Crystal record: YAsO (Imm2)

The starting structure is a guess, made by putting other elements into another crystal's structure, and relaxing or resizing it with learned potentials.

How was it computed?
Our DFT code relaxed the cell in r2SCAN, with our DFT code's soft PAW datasets, plane waves to 500 eV, Gaussian smearing of 0.1 eV. A copy was also relaxed with PBEsol (our DFT code) and the machine-learned potential SevenNet-l3i5.

Computing times, on virtual CPUs of a shared AMD EPYC server
Method | k-points | One run
r2SCAN (our DFT code) | 9×9×9 | 86 s on 1 CPU
r2SCAN (VASP) | 9×9×9 | not given
PBEsol (our DFT code) | 9×9×9 | 55 s on 1 CPU
r2SCAN (our DFT code, second run) | 9×9×9 | 47 s on 1 CPU
HSE06 (our DFT code) | 9×9×9 | 83 s on 8 CPUs
SevenNet-l3i5 | n/a | under 1 s on 1 CPU
One run is the wall time to compute the 6-atom cell from scratch, at fixed geometry with those k-points, plus any analysis of its bands, orbitals and charges, which differs between methods.

The density of states is a broadened average over interpolated bands, and can be 20% or more from the value at the Fermi level itself.

Where are the atoms?
data_YAsO
_symmetry_space_group_name_H-M 'Imm2'
_symmetry_Int_Tables_number 44
_cell_length_a 3.931
_cell_length_b 14.198
_cell_length_c 3.96
_cell_angle_alpha 90
_cell_angle_beta 90
_cell_angle_gamma 90
loop_
_atom_site_label
_atom_site_fract_x
_atom_site_fract_y
_atom_site_fract_z
O1 0 0.2493 0.4913
As1 0 0 0.4896
As2 0 0.5 0.4114
Y1 0 0.174 0.9909

What does the calculation predict?
Property | Method and value
Formation energy (eV/atom) | r2SCAN gives −2.564, PBEsol gives −2.391, SevenNet-l3i5 gives −2.349
Volume per atom (Å³) | r2SCAN gives 18.42, PBEsol gives 17.92, SevenNet-l3i5 gives 18.83
Bulk modulus (GPa) | SevenNet-l3i5 gives 87
Density of states at E_F (states/eV per atom) | r2SCAN gives 0.16, PBEsol gives 0.19

It has no band gap in r2SCAN, and the states at the Fermi level are mainly As p. It has none in HSE06 either.

What is known of its stability?
At 0 K, PBEsol finds it unstable, with imaginary vibration at the zone centre (down to 57i cm⁻¹).